Relaxed structures from a DFT study of an N dangling bond (backed by three Ga) near the interface of Al2SiO5 on GaN(0001)

They can include metastable forms and reference structures, such as a clean host or a free molecule. Learned potentials proposed many of the starting structures, and made any amorphous part.

A periodic cell (Al30Ga75H3N75O76Si15, net moment 1 μB), relaxed in HSE06:
274
Lattice="11.4785 0 0 -0.4415 11.47 0 0.5053 -0.5656 23.5528" pbc="T T T"
N 0.992 10.138 0.048
N 0.463 1.667 0.066
N 2.692 3.97 0.099
N 8.075 5.557 0.085
N 10.281 7.85 0.075
N 7.234 8.606 0.056
N 9.381 10.873 0.084
N 3.593 0.933 0.242
Ga 8.461 0.728 0.496
Ga 5.41 1.507 0.492
Ga 3.637 7.533 0.538
Ga 7.576 3.739 0.55
Ga 4.507 4.515 0.586
Ga 1.417 5.306 0.637
Ga 9.872 6.011 0.622
Ga 6.692 6.826 0.631
Ga 5.847 9.836 0.565
Ga 2.812 10.534 0.592
Ga 2.217 2.217 0.709
Ga 10.68 3.007 0.651
Ga 0.583 8.334 0.663
Ga 8.934 9.084 0.729
Ga -0.332 11.383 0.723
N 8.47 0.692 2.481
N 5.404 1.452 2.488
N 7.598 3.744 2.519
N 3.615 7.564 2.536
N 5.846 9.884 2.531
N 2.282 2.204 2.636
N 10.686 2.983 2.597
N 4.509 4.501 2.557
N 1.425 5.301 2.588
N 9.824 6.043 2.578
N 6.721 6.812 2.587
N 0.56 8.336 2.595
N 8.945 9.103 2.644
N 2.755 10.614 2.565
N -0.347 11.382 2.64
Ga 6.717 0.188 3.172
Ga 3.643 0.929 3.19
Ga 8.907 2.471 3.176
Ga 5.834 3.236 3.167
Ga 2.749 4.007 3.204
Ga 11.141 4.77 3.217
Ga 8.044 5.529 3.185
Ga 4.944 6.291 3.174
Ga 1.884 7.068 3.236
Ga 10.272 7.82 3.236
Ga 7.154 8.596 3.207
Ga 4.081 9.34 3.181
Ga 1 10.118 3.242
Ga 9.349 10.901 3.227
Ga 0.52 1.704 3.259
N 6.72 0.185 5.133
N 8.922 2.466 5.133
N 5.833 3.234 5.125
N 8.047 5.528 5.143
N 4.946 6.294 5.133
N 4.072 9.354 5.144
N 3.631 0.934 5.153
N 0.535 1.698 5.202
N 2.743 3.994 5.16
N 11.143 4.763 5.163
N 1.868 7.067 5.181
N 10.267 7.833 5.181
N 7.156 8.597 5.159
N 0.987 10.125 5.188
N 9.363 10.894 5.172
Ga 11.572 -0.087 5.832
Ga 8.481 0.693 5.794
Ga 5.391 1.458 5.776
Ga 2.311 2.212 5.809
Ga 10.684 2.981 5.789
Ga 7.597 3.74 5.767
Ga 4.511 4.514 5.773
Ga 1.431 5.276 5.796
Ga 9.816 6.04 5.777
Ga 6.707 6.803 5.767
Ga 3.643 7.571 5.796
Ga 0.555 8.345 5.827
Ga 8.923 9.103 5.795
Ga 5.829 9.87 5.789
Ga 2.756 10.623 5.817
N 8.494 0.691 7.743
N 5.38 1.465 7.724
N 10.694 2.98 7.738
N 7.599 3.736 7.72
N 4.502 4.514 7.725
N 1.434 5.278 7.742
N 9.829 6.041 7.719
N 6.703 6.801 7.718
N 3.644 7.567 7.741
N 8.928 9.098 7.748
N 5.824 9.872 7.742
N 11.565 -0.093 7.795
N 2.304 2.207 7.779
N 0.566 8.361 7.779
N 2.746 10.619 7.782
Ga 6.713 0.199 8.343
Ga 8.049 5.537 8.305
Ga 3.639 0.926 8.406
Ga 0.522 1.7 8.39
Ga 8.934 2.477 8.373
Ga 5.82 3.251 8.36
Ga 2.751 4.008 8.389
Ga 11.15 4.763 8.355
Ga 4.943 6.284 8.398
Ga 1.887 7.061 8.386
Ga 10.272 7.827 8.36
Ga 7.152 8.584 8.358
Ga 4.068 9.331 8.424
Ga 9.346 10.871 8.422
Ga 0.989 10.141 8.469
N 8.072 5.549 10.23
N 6.708 0.23 10.267
N 8.947 2.494 10.333
N 5.812 3.268 10.307
N 11.165 4.757 10.305
N 1.892 7.056 10.318
N 10.305 7.815 10.296
N 7.139 8.571 10.298
N 3.637 0.919 10.377
N 0.502 1.696 10.354
N 2.737 4.008 10.358
N 4.937 6.26 10.356
N 4.067 9.301 10.377
N 9.306 10.862 10.401
N 0.975 10.174 10.482
Ga 9.829 6.042 10.846
Ga 5.402 1.471 10.935
Ga 2.286 2.207 10.883
Ga 7.596 3.796 10.851
Ga 6.717 6.779 10.883
Ga 0.579 8.325 10.939
Ga 5.841 9.886 10.895
Ga 11.483 -0.059 11.042
Ga 8.436 0.719 10.958
Ga 10.699 3.009 10.973
Ga 4.496 4.508 11.039
Ga 1.429 5.303 10.954
Ga 8.907 9.021 10.995
Ga 3.634 7.523 11.105
Ga 2.812 10.595 11.108
H 9.021 8.659 12.48
O 6.005 10.343 12.607
O 2.232 2.093 12.744
O 7.571 3.832 12.699
O 9.792 5.673 12.691
O 6.848 6.409 12.669
O 0.953 8.188 12.748
O 8.342 1.09 12.827
O 5.454 1.825 12.795
O 11.082 0.383 12.895
O 11.105 3.163 12.878
O 4.156 4.163 12.912
O 1.179 5.457 12.855
O 3.557 7.074 12.881
O 3.29 10.457 12.877
Al 7.11 2.267 13.413
Al 0.614 1.782 13.511
Al 11.135 4.836 13.483
Al 8.195 5.432 13.497
Al 3.863 2.243 13.599
Al 2.151 6.65 13.785
Al 9.501 0.192 13.877
O 8.142 10.098 13.999
Si 6.457 10.079 14.09
Si 0.552 8.818 14.178
Al 6.36 7.044 14.271
Si 4.278 4.766 14.441
O 1.337 10.198 14.445
Si 2.867 10.803 14.375
O 10.495 8.884 14.47
O 3.453 0.901 14.644
O 8.132 7.039 14.607
O 5.953 8.649 14.614
O 5.559 5.604 14.828
Al 8.836 8.638 14.839
O 8.766 4.486 14.868
O 7.116 2.404 15.085
O 4.096 3.254 15.13
O 2.953 5.51 15.095
O 1.155 7.535 15.068
O 6.485 -0.289 15.161
O 0.781 1.718 15.183
O 11.197 5.252 15.26
O 9.719 0.76 15.456
O 3.558 10.287 15.831
Si 9.77 4.762 16.024
Al 0.106 6.759 16.428
O 8.615 9.241 16.407
Al 5.618 -0.375 16.644
Al 1.082 0.84 16.573
Si 6.683 2.438 16.581
Al 3.648 2.399 16.739
O 5.319 1.517 16.837
O 10.108 3.375 16.847
O 0.784 10.594 16.881
Al 9.496 1.354 17.006
O 1.767 3.515 16.96
Al 2.778 5.04 16.961
O 9.702 6.115 16.952
O 6.6 3.886 17.229
O 2.705 0.989 17.299
O 1.471 6.187 17.413
O 11.173 8.163 17.382
Al 2.665 10.642 17.382
O 7.787 1.616 17.535
Al 11.71 3.247 17.689
O 4.005 3.881 17.743
O 3.895 6.605 17.696
O 6.714 6.772 17.752
Si 8.152 9.701 17.825
O 6.541 10.133 17.768
O 11.309 1.393 17.872
Si 0.405 9.43 17.963
O 9.376 -0.281 18.225
Al 8.438 6.732 18.227
O 2.034 9.055 18.185
O 4.22 10.799 18.202
Al 2.419 7.324 18.448
Si 5.32 6.89 18.531
Al 5.554 4.077 18.599
O 8.457 8.443 18.808
O 11.32 4.1 19.147
Al 10.758 0.152 19.247
Al 5.443 10.054 19.213
O 11.252 10.199 19.197
O 8.844 5.313 19.271
O 4.966 8.298 19.274
Al 7.542 1.731 19.397
O 9.167 2.547 19.462
O 6.2 2.818 19.647
O 5.372 5.578 19.557
Si 9.774 4.09 19.659
O 7.1 0.082 19.977
O 2.071 6.954 20.05
O 10.69 0.905 20.898
O 5.354 10.011 21.072
O 1.73 -0.379 21.31
O 7.667 1.985 21.348
O 1.419 2.572 21.326
O 10.138 3.818 21.287
O 2.32 4.728 21.329
O 9.39 7.303 21.317
O 4.617 2.657 21.427
O 6.35 7.489 21.356
O 2.921 9.028 21.379
O 8.034 9.843 21.353
Al 9.441 2.148 21.529
Si 6.247 2.947 21.515
O 6.709 4.488 21.506
Al 5.663 5.87 21.514
O 0.296 6.033 21.488
Si 2.41 6.358 21.502
O 4.047 6.676 21.513
Al 4.606 8.432 21.534
O 0.231 8.648 21.466
Si 6.751 10.793 21.477
Al 0.467 4.236 21.596
Al 7.926 8.13 21.71
Al 0.835 0.992 21.762
Al 3.05 3.208 21.807
Si 1.518 9.592 21.826
Si 10.875 7.318 21.872
H 8.539 5.005 22.62
H 9.891 10.227 22.62
N 7.178 -0.342 23.251
N 9.466 1.936 23.429
N 6.321 2.7 23.421
N 2.313 6.528 23.379
N 11.689 4.175 23.53
N 5.473 5.714 23.538
N 4.631 8.737 23.499

A periodic cell (Al30Ga75H3N75O76Si15, charge -1), relaxed in HSE06:
274
Lattice="11.4785 0 0 -0.4415 11.47 0 0.5053 -0.5656 23.5528" pbc="T T T"
N 3.576 0.946 0.074
N 0.463 1.664 0.075
N 2.687 3.964 0.125
N 8.075 5.553 0.101
N 10.277 7.849 0.084
N 7.226 8.606 0.068
N 0.986 10.142 0.052
N 9.37 10.873 0.095
Ga 5.306 1.491 0.443
Ga 8.441 0.725 0.504
Ga 3.633 7.543 0.55
Ga 7.567 3.73 0.562
Ga 4.501 4.507 0.577
Ga 1.419 5.297 0.646
Ga 9.871 6.01 0.629
Ga 6.687 6.822 0.636
Ga 5.836 9.847 0.571
Ga 2.827 10.646 0.559
Ga 2.289 2.145 0.684
Ga 10.697 2.997 0.666
Ga 0.588 8.347 0.664
Ga 8.929 9.084 0.734
Ga -0.334 11.385 0.724
N 8.47 0.69 2.491
N 5.416 1.459 2.494
N 7.597 3.746 2.531
N 3.615 7.56 2.546
N 5.844 9.886 2.54
N 2.274 2.208 2.645
N 10.684 2.983 2.612
N 4.51 4.5 2.56
N 1.421 5.304 2.599
N 9.822 6.043 2.588
N 6.718 6.813 2.596
N 0.556 8.336 2.601
N 2.749 10.606 2.575
N -0.351 11.381 2.647
N 8.941 9.102 2.652
Ga 3.646 0.93 3.147
Ga 6.707 0.199 3.17
Ga 8.905 2.469 3.177
Ga 5.83 3.225 3.164
Ga 2.746 3.997 3.191
Ga 11.141 4.769 3.221
Ga 8.042 5.528 3.187
Ga 4.941 6.286 3.173
Ga 1.881 7.069 3.237
Ga 10.272 7.821 3.236
Ga 7.148 8.599 3.207
Ga 4.07 9.348 3.173
Ga 1.007 10.121 3.237
Ga 9.348 10.902 3.227
Ga 0.529 1.704 3.255
N 6.721 0.184 5.142
N 3.631 0.935 5.147
N 8.92 2.466 5.14
N 5.833 3.237 5.134
N 4.945 6.294 5.139
N 4.072 9.352 5.149
N 0.532 1.697 5.209
N 2.743 3.997 5.162
N 11.141 4.763 5.171
N 8.046 5.528 5.15
N 1.867 7.068 5.187
N 10.266 7.833 5.187
N 7.154 8.597 5.165
N 0.983 10.124 5.194
N 9.361 10.894 5.178
Ga 11.571 -0.087 5.829
Ga 8.479 0.693 5.794
Ga 5.385 1.457 5.766
Ga 2.314 2.209 5.795
Ga 10.684 2.979 5.787
Ga 7.594 3.74 5.766
Ga 4.508 4.513 5.769
Ga 1.432 5.275 5.792
Ga 9.815 6.04 5.776
Ga 6.705 6.804 5.765
Ga 3.643 7.573 5.793
Ga 0.554 8.348 5.826
Ga 8.921 9.104 5.793
Ga 5.826 9.871 5.786
Ga 2.756 10.628 5.804
N 8.494 0.691 7.748
N 5.38 1.465 7.726
N 10.693 2.981 7.742
N 7.599 3.736 7.725
N 4.501 4.516 7.728
N 1.433 5.278 7.745
N 9.828 6.042 7.723
N 6.702 6.801 7.722
N 3.643 7.567 7.744
N 5.823 9.873 7.746
N 11.563 -0.093 7.799
N 2.303 2.207 7.778
N 0.565 8.361 7.783
N 8.926 9.098 7.752
N 2.745 10.619 7.782
Ga 6.712 0.2 8.341
Ga 8.048 5.537 8.303
Ga 3.638 0.926 8.4
Ga 0.523 1.7 8.385
Ga 8.933 2.477 8.372
Ga 5.819 3.25 8.355
Ga 2.75 4.006 8.383
Ga 11.15 4.763 8.351
Ga 4.941 6.284 8.396
Ga 1.887 7.061 8.382
Ga 10.271 7.829 8.358
Ga 7.15 8.584 8.357
Ga 4.066 9.333 8.419
Ga 9.345 10.872 8.422
Ga 0.989 10.142 8.464
N 8.071 5.55 10.232
N 6.708 0.231 10.269
N 8.947 2.494 10.336
N 5.812 3.269 10.306
N 11.165 4.758 10.305
N 1.892 7.057 10.317
N 10.303 7.816 10.297
N 7.138 8.572 10.299
N 3.637 0.919 10.377
N 0.501 1.696 10.355
N 2.737 4.008 10.356
N 4.937 6.261 10.359
N 4.067 9.301 10.376
N 9.305 10.863 10.405
N 0.974 10.175 10.484
Ga 7.595 3.796 10.849
Ga 9.829 6.042 10.844
Ga 5.4 1.472 10.932
Ga 2.286 2.207 10.88
Ga 1.43 5.304 10.95
Ga 6.716 6.78 10.884
Ga 0.578 8.326 10.936
Ga 5.84 9.888 10.894
Ga 11.482 -0.059 11.043
Ga 8.436 0.719 10.962
Ga 10.699 3.009 10.97
Ga 4.495 4.508 11.036
Ga 8.905 9.021 10.996
Ga 3.633 7.525 11.103
Ga 2.812 10.595 11.106
H 9.016 8.657 12.481
O 6.006 10.341 12.608
O 2.231 2.097 12.743
O 7.57 3.835 12.698
O 9.794 5.675 12.689
O 6.853 6.414 12.671
O 0.948 8.184 12.745
O 8.341 1.095 12.833
O 5.453 1.827 12.793
O 11.078 0.386 12.899
O 11.106 3.162 12.878
O 4.158 4.164 12.91
O 1.183 5.456 12.852
O 3.555 7.08 12.88
O 3.292 10.447 12.875
Al 7.106 2.272 13.414
Al 0.615 1.781 13.51
Al 11.139 4.836 13.478
Al 8.198 5.435 13.496
Al 3.863 2.243 13.599
Al 2.154 6.648 13.786
Al 9.499 0.201 13.892
O 8.142 10.103 14
Si 6.457 10.08 14.093
Si 0.55 8.815 14.176
Al 6.365 7.044 14.276
Si 4.28 4.764 14.441
O 1.336 10.195 14.437
Si 2.868 10.797 14.372
O 10.494 8.886 14.467
O 3.452 0.895 14.634
O 8.136 7.044 14.611
O 5.956 8.648 14.615
O 5.562 5.603 14.825
Al 8.837 8.645 14.847
O 8.767 4.488 14.865
O 7.1 2.409 15.085
O 4.092 3.253 15.129
O 2.958 5.513 15.093
O 1.154 7.532 15.066
O 6.481 -0.291 15.164
O 0.784 1.705 15.181
O 11.204 5.246 15.252
O 9.713 0.766 15.472
O 3.555 10.282 15.828
Si 9.778 4.755 16.017
Al 0.11 6.749 16.432
O 8.62 9.271 16.406
Al 1.074 0.817 16.569
Si 6.669 2.435 16.583
Al 5.621 -0.368 16.654
Al 3.625 2.403 16.746
O 5.302 1.516 16.832
O 10.122 3.364 16.823
O 1.786 3.507 16.939
O 9.712 6.108 16.944
O 0.786 10.574 16.872
Al 9.49 1.366 17.029
Al 2.793 5.043 16.97
O 6.583 3.883 17.226
O 2.697 0.977 17.293
O 1.477 6.183 17.412
O 11.171 8.154 17.377
Al 2.664 10.632 17.381
O 7.767 1.601 17.527
Al 0.247 3.233 17.67
O 3.898 6.579 17.686
O 6.727 6.755 17.739
O 4.002 3.871 17.757
Si 8.157 9.708 17.833
O 6.546 10.142 17.778
O 11.323 1.385 17.867
Si 0.403 9.419 17.963
O 9.373 -0.273 18.243
Al 8.447 6.718 18.232
O 2.033 9.044 18.186
O 4.218 10.795 18.201
Si 5.331 6.876 18.516
Al 2.431 7.315 18.458
Al 5.552 4.064 18.615
O 8.464 8.435 18.793
O 11.335 4.099 19.113
O 4.963 8.29 19.22
Al 5.436 10.038 19.215
O 11.238 10.192 19.184
Al 10.762 0.158 19.263
O 8.866 5.297 19.259
Al 7.568 1.73 19.409
O 9.2 2.53 19.381
O 6.237 2.825 19.648
Si 9.793 4.066 19.637
O 5.38 5.576 19.553
O 7.093 0.097 20.004
O 2.065 6.927 20.05
O 10.698 0.908 20.911
O 5.354 9.987 21.058
O 1.696 -0.403 21.28
O 7.714 2.035 21.333
O 1.432 2.57 21.333
O 10.157 3.788 21.263
O 9.375 7.306 21.326
O 8.026 9.834 21.345
O 4.648 2.883 21.388
O 2.299 4.735 21.358
O 6.338 7.497 21.359
O 2.904 8.998 21.379
Si 6.291 3.009 21.519
O 6.793 4.54 21.499
Al 5.669 5.869 21.52
O 0.26 6.021 21.487
Si 2.417 6.364 21.514
O 4.05 6.674 21.512
O 0.226 8.635 21.469
Si 6.741 10.781 21.487
Al 9.469 2.138 21.576
Al 0.47 4.236 21.618
Al 4.593 8.438 21.587
Al 7.913 8.128 21.726
Al 0.86 0.987 21.778
Al 3.052 3.223 21.838
Si 1.511 9.588 21.836
Si 10.862 7.313 21.88
H 8.521 4.999 22.636
H 9.884 10.227 22.631
N 7.175 -0.341 23.249
N 6.327 2.704 23.404
N 2.31 6.53 23.386
N 9.47 1.934 23.459
N 11.684 4.172 23.543
N 5.469 5.715 23.541
N 4.619 8.745 23.518

A periodic cell (Al30Ga75H3N75O76Si15, charge +1), relaxed in HSE06:
274
Lattice="11.4785 0 0 -0.4415 11.47 0 0.5053 -0.5656 23.5528" pbc="T T T"
N 7.244 8.601 0.045
N 0.999 10.134 0.048
N 0.476 1.662 0.071
N 2.7 3.955 0.105
N 8.082 5.553 0.08
N 10.29 7.845 0.071
N 9.388 10.871 0.078
N 3.607 0.921 0.314
Ga 8.469 0.727 0.489
Ga 5.416 1.497 0.481
Ga 7.586 3.736 0.545
Ga 3.641 7.526 0.526
Ga 10.685 3.005 0.646
Ga 4.511 4.51 0.586
Ga 1.421 5.299 0.636
Ga 9.88 6.007 0.616
Ga 6.702 6.823 0.622
Ga 5.859 9.829 0.551
Ga 2.823 10.521 0.556
Ga 2.227 2.204 0.722
Ga 0.589 8.326 0.659
Ga 8.941 9.08 0.719
Ga -0.327 11.378 0.719
N 8.472 0.694 2.475
N 5.399 1.456 2.501
N 7.6 3.747 2.514
N 3.617 7.569 2.53
N 5.852 9.884 2.522
N 10.685 2.986 2.592
N 4.508 4.508 2.56
N 1.427 5.305 2.587
N 9.828 6.045 2.572
N 6.725 6.814 2.58
N 0.563 8.341 2.591
N 8.949 9.105 2.636
N 2.76 10.629 2.563
N -0.347 11.386 2.636
N 2.283 2.211 2.66
Ga 6.731 0.177 3.167
Ga 3.643 0.938 3.205
Ga 8.908 2.474 3.175
Ga 5.839 3.251 3.166
Ga 2.749 4.022 3.211
Ga 11.142 4.772 3.217
Ga 8.049 5.532 3.182
Ga 4.95 6.299 3.171
Ga 1.885 7.072 3.235
Ga 10.274 7.82 3.232
Ga 7.163 8.593 3.202
Ga 4.098 9.334 3.169
Ga 0.99 10.119 3.237
Ga 9.349 10.901 3.224
Ga 0.509 1.708 3.263
N 6.716 0.193 5.125
N 8.92 2.473 5.128
N 5.829 3.239 5.122
N 8.045 5.534 5.137
N 4.944 6.301 5.128
N 4.067 9.363 5.131
N 3.628 0.94 5.159
N 0.533 1.704 5.202
N 2.741 4 5.163
N 11.141 4.768 5.16
N 1.866 7.072 5.177
N 10.265 7.839 5.176
N 7.153 8.604 5.152
N 0.988 10.132 5.181
N 9.361 10.9 5.167
Ga 11.568 -0.082 5.833
Ga 8.483 0.702 5.793
Ga 5.39 1.466 5.781
Ga 2.306 2.22 5.818
Ga 10.681 2.989 5.792
Ga 7.599 3.748 5.767
Ga 4.509 4.523 5.776
Ga 1.425 5.282 5.799
Ga 9.815 6.046 5.777
Ga 6.707 6.809 5.767
Ga 3.638 7.574 5.795
Ga 0.552 8.348 5.826
Ga 8.922 9.108 5.794
Ga 5.827 9.875 5.785
Ga 2.751 10.627 5.824
N 8.489 0.697 7.738
N 5.377 1.472 7.723
N 10.69 2.986 7.737
N 7.594 3.742 7.715
N 4.498 4.521 7.723
N 1.431 5.284 7.741
N 9.826 6.047 7.715
N 6.699 6.807 7.713
N 3.64 7.575 7.736
N 8.924 9.104 7.744
N 5.818 9.88 7.734
N 11.562 -0.086 7.791
N 2.3 2.214 7.78
N 0.562 8.368 7.774
N 2.743 10.625 7.781
Ga 6.711 0.205 8.346
Ga 8.046 5.543 8.306
Ga 3.635 0.932 8.413
Ga 0.517 1.707 8.395
Ga 8.929 2.484 8.375
Ga 5.817 3.258 8.365
Ga 2.747 4.015 8.395
Ga 11.146 4.769 8.359
Ga 4.94 6.292 8.4
Ga 1.883 7.068 8.388
Ga 10.268 7.833 8.36
Ga 7.149 8.588 8.357
Ga 4.064 9.337 8.428
Ga 9.343 10.878 8.421
Ga 0.984 10.147 8.473
N 8.068 5.554 10.228
N 6.704 0.235 10.265
N 8.943 2.5 10.331
N 5.808 3.274 10.307
N 11.161 4.763 10.304
N 1.888 7.063 10.316
N 10.3 7.821 10.294
N 7.134 8.578 10.294
N 3.633 0.925 10.377
N 0.498 1.702 10.353
N 2.734 4.014 10.359
N 4.933 6.267 10.354
N 4.063 9.307 10.376
N 9.303 10.87 10.395
N 0.971 10.18 10.48
Ga 9.824 6.047 10.85
Ga 5.398 1.476 10.939
Ga 2.281 2.214 10.887
Ga 7.592 3.802 10.854
Ga 6.713 6.784 10.885
Ga 0.574 8.331 10.942
Ga 5.837 9.892 10.899
Ga 11.48 -0.052 11.044
Ga 8.432 0.725 10.96
Ga 10.695 3.015 10.977
Ga 4.492 4.515 11.045
Ga 1.424 5.309 10.96
Ga 8.903 9.03 10.988
Ga 3.629 7.528 11.108
Ga 2.807 10.601 11.112
H 9.02 8.678 12.476
O 6.008 10.352 12.607
O 2.229 2.093 12.746
O 7.567 3.833 12.7
O 9.787 5.676 12.69
O 6.844 6.41 12.667
O 0.95 8.194 12.747
O 8.341 1.09 12.826
O 5.452 1.827 12.796
O 11.08 0.384 12.893
O 11.103 3.165 12.878
O 4.153 4.164 12.912
O 1.173 5.461 12.857
O 3.553 7.074 12.88
O 3.288 10.459 12.878
Al 7.109 2.267 13.415
Al 0.61 1.784 13.514
Al 11.129 4.838 13.488
Al 8.192 5.434 13.501
Al 3.86 2.242 13.602
Al 2.151 6.649 13.789
Al 9.499 0.186 13.876
O 8.141 10.092 14.004
Si 6.455 10.078 14.092
Si 0.549 8.819 14.18
Al 6.354 7.044 14.27
Si 4.279 4.764 14.443
O 1.332 10.2 14.447
Si 2.863 10.803 14.376
O 10.492 8.879 14.473
O 3.45 0.901 14.648
O 8.126 7.036 14.606
O 5.944 8.648 14.609
O 5.561 5.601 14.829
Al 8.834 8.633 14.847
O 8.772 4.482 14.865
O 7.12 2.4 15.087
O 4.096 3.253 15.131
O 2.954 5.51 15.098
O 1.155 7.537 15.069
O 6.485 -0.29 15.164
O 0.777 1.721 15.187
O 11.195 5.253 15.265
O 9.721 0.752 15.454
O 3.554 10.286 15.832
Si 9.768 4.76 16.028
Al 0.107 6.757 16.427
O 8.614 9.224 16.419
Al 5.611 -0.38 16.642
Al 1.079 0.833 16.571
Si 6.683 2.433 16.58
Al 3.642 2.396 16.738
O 5.319 1.515 16.842
O 10.104 3.375 16.856
O 0.778 10.588 16.884
Al 9.498 1.348 17.002
O 1.769 3.51 16.963
Al 2.776 5.035 16.959
O 9.695 6.112 16.956
O 6.607 3.88 17.234
O 2.701 0.984 17.3
O 1.471 6.183 17.414
O 11.172 8.155 17.39
Al 2.66 10.639 17.383
O 7.791 1.614 17.538
Al 11.71 3.242 17.69
O 4.006 3.88 17.743
O 3.898 6.61 17.704
O 6.71 6.774 17.765
Si 8.149 9.693 17.834
O 6.538 10.122 17.773
O 11.304 1.389 17.873
Si 0.402 9.425 17.967
O 9.373 -0.287 18.228
Al 8.438 6.731 18.229
O 2.032 9.053 18.19
O 4.217 10.792 18.203
Al 2.415 7.321 18.445
Si 5.317 6.89 18.541
Al 5.553 4.074 18.594
O 8.452 8.439 18.825
Al 10.758 0.146 19.244
O 11.322 4.092 19.156
Al 5.442 10.055 19.214
O 11.253 10.193 19.205
O 8.841 5.312 19.278
O 4.963 8.291 19.31
Al 7.541 1.724 19.388
O 9.161 2.546 19.484
O 5.373 5.57 19.564
O 6.196 2.814 19.654
Si 9.774 4.092 19.663
O 7.1 0.078 19.974
O 2.085 6.95 20.053
O 10.693 0.899 20.899
O 5.361 10.01 21.078
O 1.74 -0.382 21.314
O 1.422 2.563 21.327
O 10.141 3.821 21.293
O 2.336 4.713 21.334
O 9.404 7.292 21.314
O 7.66 1.967 21.357
O 4.617 2.605 21.441
O 6.362 7.474 21.356
O 2.933 9.027 21.384
O 8.041 9.843 21.357
Al 9.441 2.146 21.514
Si 6.243 2.923 21.5
O 6.693 4.466 21.52
Al 5.665 5.86 21.496
O 0.321 6.03 21.492
Si 2.411 6.345 21.501
O 4.051 6.665 21.522
Al 4.617 8.418 21.496
O 0.241 8.643 21.466
Si 6.758 10.791 21.472
Al 0.473 4.226 21.587
Al 7.938 8.124 21.692
Al 0.835 0.985 21.759
Al 3.053 3.186 21.806
Si 1.527 9.588 21.818
Si 10.888 7.312 21.868
H 8.553 5.001 22.614
H 9.898 10.227 22.614
N 7.183 -0.348 23.253
N 9.473 1.932 23.422
N 6.323 2.694 23.434
N 2.32 6.519 23.383
N 11.697 4.17 23.526
N 5.479 5.707 23.543
N 4.644 8.728 23.492
